Relaxed structures: P63/mmc Hf(0001) on Cmcm YSi(111)

7 cells of Hf(0001) on 2 of YSi(111), with [1-100] along [1-10]; the film is strained by +3.7% and −1.6% in the plane and −0.6% along its normal. The learned potential PET-MAD placed the film on the substrate, for up to three pairs of terminations. DFT then relaxed up to 6 Å on each side of the interface, with the rest of the substrate held and the rest of the film rigid, and the same atoms of each slab alone.

The interface (Hf35Si20Y20), relaxed in r2SCAN+rVV10:
75
Lattice="5.6806 0 0 -2.4615 11.0303 0 0 0 38.4" pbc="T T F"
Si 4.682 2.175 7.113
Si 0.611 7.691 7.113
Y 0.444 4.796 7.349
Y 2.054 10.312 7.349
Y 1.816 1.487 7.921
Y 3.426 7.003 7.921
Si 3.33 4.025 7.983
Si -0.741 9.54 7.983
Si -0.94 4.933 9.877
Si 0.67 10.448 9.877
Y 4.602 1.985 10.054
Y 0.531 7.5 10.054
Y 1.849 4.118 10.643
Y 3.459 9.633 10.643
Si 1.685 1.178 10.823
Si 3.294 6.693 10.823
Si 3.153 2.051 12.61
Si -0.918 7.566 12.61
Y 4.588 4.625 12.788
Y 0.517 10.14 12.788
Y 0.24 1.244 13.392
Y 1.85 6.759 13.392
Si 1.675 3.817 13.57
Si 3.285 9.332 13.57
Si 3.154 4.727 15.391
Si -0.887 10.219 15.375
Y 2.977 1.791 15.534
Y -1.123 7.308 15.579
Y 0.226 3.951 16.177
Si 1.648 6.47 16.232
Y 1.881 9.431 16.241
Si 0.111 0.995 16.288
Si 1.529 2.017 18.128
Y -0.943 10.176 18.314
Y 2.973 4.652 18.419
Y 4.343 1.294 18.707
Y 0.34 6.766 18.72
Si 3.303 7.646 19.125
Si 0.118 3.797 19.21
Si 1.751 9.448 19.244
Hf 1.313 1.68 20.97
Hf -1.483 9.448 21.326
Hf 4.096 3.179 21.36
Hf 4.156 6.265 21.395
Hf 3.969 0.003 21.511
Hf 1.32 4.797 21.487
Hf 1.448 7.838 21.475
Hf 5.088 1.595 23.814
Hf 2.245 3.033 23.777
Hf -0.479 7.866 23.799
Hf -0.435 10.995 23.783
Hf -0.604 4.702 23.864
Hf 2.343 6.259 23.895
Hf 2.452 9.399 23.863
Hf 3.944 0.012 26.325
Hf 1.158 1.588 26.325
Hf 4.052 3.164 26.325
Hf 1.266 4.74 26.325
Hf 4.16 6.315 26.325
Hf 1.374 7.891 26.325
Hf -1.412 9.467 26.325
Hf 5.008 1.546 28.875
Hf 2.221 3.121 28.875
Hf -0.565 4.697 28.875
Hf 2.329 6.273 28.875
Hf -0.457 7.849 28.875
Hf 2.438 9.425 28.875
Hf -0.348 11 28.875
Hf 3.967 0.011 31.275
Hf 1.181 1.587 31.275
Hf 4.075 3.162 31.275
Hf 1.289 4.738 31.275
Hf 4.184 6.314 31.275
Hf 1.397 7.89 31.275
Hf -1.389 9.465 31.275

The strained slab of P63/mmc Hf(0001) alone (Hf35), relaxed in r2SCAN+rVV10:
35
Lattice="5.6806 0 0 -2.4615 11.0303 0 0 0 23.04" pbc="T T F"
Hf 1.167 1.527 6.632
Hf 4.06 3.102 6.631
Hf 1.276 4.678 6.631
Hf 4.167 6.253 6.631
Hf 1.384 7.83 6.632
Hf -1.404 9.405 6.631
Hf 1.491 10.981 6.631
Hf 5.012 1.484 8.98
Hf 2.226 3.06 8.981
Hf -0.559 4.636 8.98
Hf 2.334 6.211 8.982
Hf -0.452 7.787 8.98
Hf 2.443 9.363 8.981
Hf -0.344 10.938 8.981
Hf 1.149 1.544 11.519
Hf 4.044 3.12 11.519
Hf 1.258 4.696 11.519
Hf 4.152 6.272 11.519
Hf 1.366 7.847 11.519
Hf -1.42 9.423 11.519
Hf 1.474 10.999 11.519
Hf 4.999 1.502 14.069
Hf 2.213 3.078 14.069
Hf -0.573 4.654 14.069
Hf 2.321 6.229 14.069
Hf -0.465 7.805 14.069
Hf 2.43 9.381 14.069
Hf -0.357 10.957 14.069
Hf 1.173 1.543 16.469
Hf 4.067 3.119 16.469
Hf 1.281 4.694 16.469
Hf 4.175 6.27 16.469
Hf 1.389 7.846 16.469
Hf -1.397 9.422 16.469
Hf 1.498 10.998 16.469
